Relaxed structures from a DFT study of Zr on Si's site paired with one Si vacancy in ZrSi (Cmcm)

They can include metastable forms and reference structures, such as a clean host or a free molecule. Learned potentials proposed many of the starting structures, and made any amorphous part.

A periodic cell (Si46Zr49), relaxed in r2SCAN:
95
Lattice="-7.5379 9.9448 0 7.5379 9.9448 0 7.5379 0 -11.2805" pbc="T T T"
Zr 5.657 3.528 -10.363
Zr 9.454 3.536 -10.38
Zr 3.779 8.5 -10.354
Zr 5.652 13.47 -10.351
Si 3.763 15.656 -10.358
Si 3.777 5.741 -10.337
Si 7.519 5.754 -10.34
Zr 7.53 8.512 -10.338
Zr 11.323 8.478 -10.333
Si 1.862 10.697 -10.327
Si 5.641 10.717 -10.339
Si 9.488 10.694 -10.281
Si 13.195 10.717 -10.349
Zr 9.432 13.471 -10.338
Si 7.568 15.655 -10.336
Zr 7.541 18.421 -10.344
Si 3.773 4.192 -8.463
Si 7.582 4.199 -8.517
Zr 5.649 6.411 -8.453
Zr 9.43 6.408 -8.462
Si 1.9 9.139 -8.47
Si 9.427 9.136 -8.453
Si 5.642 9.176 -8.462
Zr 0.012 11.379 -8.489
Zr 3.773 11.387 -8.47
Zr 7.53 11.375 -8.456
Zr 11.32 11.371 -8.465
Si 3.769 14.141 -8.464
Zr 5.665 16.343 -8.473
Si 5.666 19.092 -8.47
Zr 1.921 6.39 -8.424
Si 7.566 14.121 -8.438
Zr 5.73 3.477 -6.745
Si 7.545 5.713 -6.594
Zr 0.012 8.493 -6.582
Zr 3.784 8.472 -6.579
Zr 7.516 8.488 -6.59
Si -1.878 10.67 -6.616
Si 1.936 10.694 -6.63
Si 5.64 10.727 -6.582
Si 9.374 10.687 -6.624
Zr 1.871 13.481 -6.582
Zr 5.651 13.476 -6.579
Si 3.772 15.688 -6.577
Si 7.551 15.683 -6.573
Zr 3.779 18.434 -6.569
Zr 1.939 3.507 -6.53
Si 3.83 5.595 -6.442
Zr 0.1 11.385 -4.889
Zr 3.663 1.315 -4.833
Si 0.016 4.206 -4.7
Zr 1.893 6.423 -4.686
Zr 5.694 6.536 -4.697
Si 9.391 9.134 -4.709
Si 1.895 9.181 -4.706
Si 5.643 9.229 -4.695
Zr 3.755 11.402 -4.692
Zr 7.532 11.381 -4.707
Si -0.172 14.104 -4.658
Si 3.754 14.156 -4.698
Zr 1.862 16.345 -4.695
Zr 5.657 16.394 -4.702
Si -1.849 9.305 -4.61
Zr 4.476 3.952 -4.177
Si 1.88 0.75 -2.83
Zr 1.835 3.541 -2.795
Si -0.01 5.762 -2.816
Si 3.69 5.928 -2.768
Zr -3.767 8.525 -2.824
Zr 0.012 8.523 -2.808
Zr 7.529 8.5 -2.815
Zr 3.763 8.593 -2.806
Si 1.809 10.74 -2.824
Si 5.656 10.752 -2.816
Zr -1.737 11.473 -2.766
Zr 1.856 13.47 -2.829
Zr 5.648 13.494 -2.825
Si -0.027 15.677 -2.814
Si 3.766 15.706 -2.823
Si 3.887 4.191 -1.094
Si -1.88 9.303 -1.013
Si -0.083 14.105 -0.98
Si 3.757 14.152 -0.953
Zr 0.001 1.447 -0.947
Si -0.005 4.212 -0.943
Zr 1.854 6.444 -0.901
Zr -1.892 6.455 -0.941
Si -5.66 9.163 -0.942
Si 1.896 9.188 -0.92
Si 5.659 9.18 -0.937
Zr -3.869 11.388 -0.854
Zr 3.76 11.393 -0.95
Zr -1.881 16.363 -0.931
Zr 1.887 16.357 -0.94
Zr 0.146 11.366 -0.733
